Relaxed crystal structures

Sc6TlPbC2 (Fm-3m), relaxed in r2SCAN:
{"group": "Fm-3m", "cell": {"a": 9.092}, "sites": [["Sc", "24d", 0, 0.25, 0.25], ["Tl", "4a", 0, 0, 0], ["Pb", "4b", 0.5, 0.5, 0.5], ["C", "8c", 0.25, 0.25, 0.25]]}

Y2Sc4TlPbC2 (I4/mmm), relaxed in r2SCAN:
{"group": "I4/mmm", "cell": {"a": 6.488, "c": 9.717}, "sites": [["Sc", "8f", 0.25, 0.25, 0.25], ["Y", "4c", 0, 0.5, 0], ["Tl", "2a", 0, 0, 0], ["Pb", "2b", 0, 0, 0.5], ["C", "4d", 0, 0.5, 0.25]]}

Y3Sc6Tl2PbC3 (P4/mmm), relaxed in r2SCAN:
{"group": "P4/mmm", "cell": {"a": 4.589, "c": 14.563}, "sites": [["Sc", "4i", 0, 0.5, 0.1698], ["Sc", "2e", 0, 0.5, 0.5], ["Y", "1c", 0.5, 0.5, 0], ["Y", "2h", 0.5, 0.5, 0.334], ["Pb", "1a", 0, 0, 0], ["Tl", "2g", 0, 0, 0.3327], ["C", "2h", 0.5, 0.5, 0.1661], ["C", "1d", 0.5, 0.5, 0.5]]}

Sc4PbCBi (I4mm), relaxed in PBEsol:
{"group": "I4mm", "cell": {"a": 4.456, "c": 14.898}, "sites": [["Sc", "4b", 0, 0.5, 0], ["Sc", "2a", 0, 0, 0.1524], ["Sc", "2a", 0, 0, 0.8505], ["Pb", "2a", 0, 0, 0.3545], ["Bi", "2a", 0, 0, 0.648], ["C", "2a", 0, 0, 0.0023]]}

Y3Sc4Pb3C2 (I4/mmm), relaxed in r2SCAN:
{"group": "I4/mmm", "cell": {"a": 4.58, "c": 25.455}, "sites": [["Sc", "8g", 0, 0.5, 0.0955], ["Y", "2a", 0, 0, 0], ["Y", "4e", 0, 0, 0.1935], ["Pb", "2b", 0, 0, 0.5], ["Pb", "4e", 0, 0, 0.3204], ["C", "4e", 0, 0, 0.0961]]}

Y3Sc6Tl2PbC3 (C2/m), relaxed in r2SCAN:
{"group": "C2/m", "cell": {"a": 11.676, "b": 6.487, "c": 8.102, "beta": 93.05}, "sites": [["Sc", "8j", 0.9162, 0.2513, 0.3352], ["Sc", "4e", 0.25, 0.25, 0], ["Y", "4i", 0.1675, 0, 0.335], ["Y", "2b", 0, 0.5, 0], ["Pb", "2a", 0, 0, 0], ["Tl", "4i", 0.6668, 0, 0.3322], ["C", "2c", 0, 0, 0.5], ["C", "4i", 0.3334, 0, 0.1662]]}

Y3Sc6Tl2PbC3 (P-3m1), relaxed in r2SCAN:
{"group": "P-3m1", "cell": {"a": 6.606, "c": 8.092}, "sites": [["Sc", "6i", 0.8323, 0.1677, 0.3425], ["Y", "3e", 0.5, 0, 0], ["Pb", "1a", 0, 0, 0], ["Tl", "2d", "1/3", "2/3", 0.3381], ["C", "2d", "2/3", "1/3", 0.1873], ["C", "1b", 0, 0, 0.5]]}
